Relaxed point defects in Al4ZnNb10 (P2/m)

Each is one defect in a periodic cell, named by the atoms that it adds and removes. Nearby atoms may have rearranged, and its site needn't be the most stable one. Unless it was free, the lattice is the bulk crystal's, which may come from another functional.

One Nb vacancy (Al16Nb39Zn4), relaxed in r2SCAN:
59
Lattice="0 -10.3242 0 9.9301 5.1621 0.0073 9.9286 0 9.9391" pbc="T T T"
Al 0.01 -10.294 0.003
Al 0.011 -5.155 0.009
Nb 6.237 -2.566 0.374
Nb 6.227 2.582 0.36
Zn 7.365 -5.16 0.679
Zn 7.389 0.007 0.68
Nb 8.903 -2.555 1.039
Nb 8.933 2.605 1.037
Nb 4.588 -5.171 1.288
Nb 4.646 -0.006 1.276
Nb 1.795 -3.845 1.792
Nb 11.68 -1.461 1.764
Nb 1.859 -1.137 1.847
Al 4.303 -7.757 2.388
Al 4.282 -2.573 2.376
Al 9.238 -5.161 2.577
Al 9.282 -0.006 2.579
Nb 6.76 -6.446 3.17
Nb 6.746 -3.898 3.165
Nb 6.77 -1.285 3.155
Nb 6.778 1.285 3.169
Nb 9.559 -2.582 3.692
Nb 9.598 2.588 3.672
Nb 3.904 -5.199 3.892
Nb 3.969 -0.034 3.96
Al 12.315 -2.596 4.32
Al 12.303 2.587 4.295
Nb 11.216 -0.007 4.608
Nb 11.204 -5.172 4.657
Al 14.901 -2.585 4.985
Al 14.896 2.566 4.98
Nb 8.68 -5.17 5.317
Nb 8.673 -0.005 5.302
Al 7.569 -7.748 5.636
Al 7.557 -2.585 5.635
Nb 15.916 -5.155 6.018
Nb 15.932 -0.006 6.031
Nb 10.294 -7.732 6.246
Nb 10.283 -2.582 6.233
Nb 13.092 -6.449 6.794
Nb 13.101 -3.88 6.8
Nb 13.099 -1.285 6.772
Nb 13.096 1.263 6.769
Al 10.6 -5.157 7.37
Al 10.6 -0.002 7.356
Al 15.552 -2.586 7.592
Al 15.554 2.576 7.58
Nb 18.044 -3.877 8.14
Nb 18.046 3.86 8.139
Nb 18.066 -1.314 8.156
Nb 18.054 1.306 8.15
Nb 15.219 -5.17 8.701
Nb 15.233 -0.01 8.705
Nb 10.95 -7.722 8.909
Nb 10.953 -2.557 8.93
Zn 12.467 -5.171 9.287
Zn 12.477 -0.001 9.251
Nb 13.595 -7.751 9.571
Nb 13.574 -2.565 9.617

One Zn vacancy (Al16Nb40Zn3), relaxed in r2SCAN:
59
Lattice="0 -10.3242 0 9.9301 5.1621 0.0073 9.9286 0 9.9391" pbc="T T T"
Al 9.863 0 0.015
Nb 6.272 -2.567 0.367
Nb 6.272 2.567 0.367
Zn 7.385 -5.162 0.669
Nb 8.927 -2.605 1.024
Nb 8.927 2.605 1.024
Nb 4.629 -5.162 1.265
Nb 4.641 0 1.283
Nb 1.804 -9.017 1.798
Nb 1.804 -1.307 1.798
Nb 11.719 -1.302 1.808
Nb 11.719 1.302 1.808
Al 4.293 -7.741 2.373
Al 4.293 -2.584 2.373
Al 9.256 -5.162 2.578
Al 9.215 0 2.568
Nb 6.742 -1.272 3.147
Nb 6.742 1.272 3.147
Nb 6.758 -6.443 3.155
Nb 6.758 -3.881 3.155
Nb 9.576 -2.579 3.692
Nb 9.576 2.579 3.692
Nb 3.926 -5.162 3.917
Nb 13.852 5.162 3.935
Al 12.295 -2.579 4.319
Al 12.295 2.579 4.319
Nb 11.186 -5.162 4.631
Nb 11.186 0 4.629
Al 14.889 -2.582 4.973
Al 14.889 2.582 4.973
Nb 8.664 -5.162 5.314
Nb 8.665 0 5.329
Al 7.547 -7.742 5.622
Al 7.547 -2.582 5.622
Nb 15.923 -5.162 6.013
Nb 15.92 0 6.019
Nb 10.269 -7.744 6.252
Nb 10.269 -2.58 6.252
Nb 13.101 -6.444 6.793
Nb 13.101 -3.881 6.793
Nb 13.106 -1.276 6.796
Nb 13.106 1.276 6.796
Al 10.605 -5.162 7.369
Al 10.612 0 7.362
Al 15.564 -2.583 7.574
Al 15.564 2.583 7.574
Nb 8.133 -9.015 8.12
Nb 8.115 -6.459 8.118
Nb 8.115 -3.866 8.118
Nb 8.133 -1.309 8.12
Nb 15.234 -5.162 8.692
Nb 15.282 0 8.696
Nb 10.955 -7.742 8.916
Nb 10.955 -2.582 8.916
Zn 12.46 -5.162 9.278
Zn 12.498 0 9.276
Nb 13.627 -7.739 9.591
Nb 13.627 -2.585 9.591
Al 9.934 0 9.932

One Al vacancy (Al15Nb40Zn4), relaxed in r2SCAN:
59
Lattice="0 -10.3242 0 9.9301 5.1621 0.0073 9.9286 0 9.9391" pbc="T T T"
Al 0 -5.162 0
Nb 6.259 -2.582 0.359
Nb 6.259 2.582 0.359
Zn 7.407 -5.162 0.66
Zn 7.389 0 0.673
Nb 8.921 -2.574 1.015
Nb 8.921 2.574 1.015
Nb 4.614 -5.162 1.268
Nb 4.634 0 1.252
Nb 1.824 -9.025 1.807
Nb 1.824 -1.299 1.807
Nb 11.741 -1.313 1.822
Nb 11.741 1.313 1.822
Al 4.306 -7.746 2.373
Al 4.306 -2.578 2.373
Al 9.281 -5.162 2.479
Al 9.269 0 2.587
Nb 6.774 -6.438 3.145
Nb 6.774 -3.886 3.145
Nb 6.766 -1.279 3.159
Nb 6.766 1.279 3.159
Nb 9.585 -2.591 3.686
Nb 9.585 2.591 3.686
Nb 3.929 -5.162 3.921
Nb 3.928 0 3.917
Al 12.3 -2.583 4.32
Al 12.3 2.583 4.32
Nb 11.19 -5.162 4.636
Nb 11.191 0 4.653
Al 4.964 -7.743 4.97
Al 4.964 -2.582 4.97
Nb 8.668 -5.162 5.293
Nb 8.669 0 5.311
Al 7.558 -7.745 5.627
Al 7.558 -2.579 5.627
Nb 15.93 -5.162 6.029
Nb 15.93 0 6.025
Nb 10.274 -7.753 6.261
Nb 10.274 -2.571 6.261
Nb 13.093 -6.441 6.788
Nb 13.093 -3.883 6.788
Nb 13.084 -1.276 6.801
Nb 13.084 1.276 6.801
Al 10.589 -5.162 7.359
Al 10.577 0 7.467
Al 15.553 -2.584 7.574
Al 15.553 2.584 7.574
Nb 8.118 -6.475 8.125
Nb 18.035 -3.863 8.14
Nb 8.118 -3.849 8.125
Nb 18.035 3.863 8.14
Nb 15.225 -5.162 8.694
Nb 15.245 0 8.678
Nb 10.938 -7.736 8.931
Nb 10.938 -2.588 8.931
Zn 12.47 -5.162 9.274
Zn 12.452 0 9.287
Nb 13.6 -7.744 9.587
Nb 13.6 -2.581 9.587
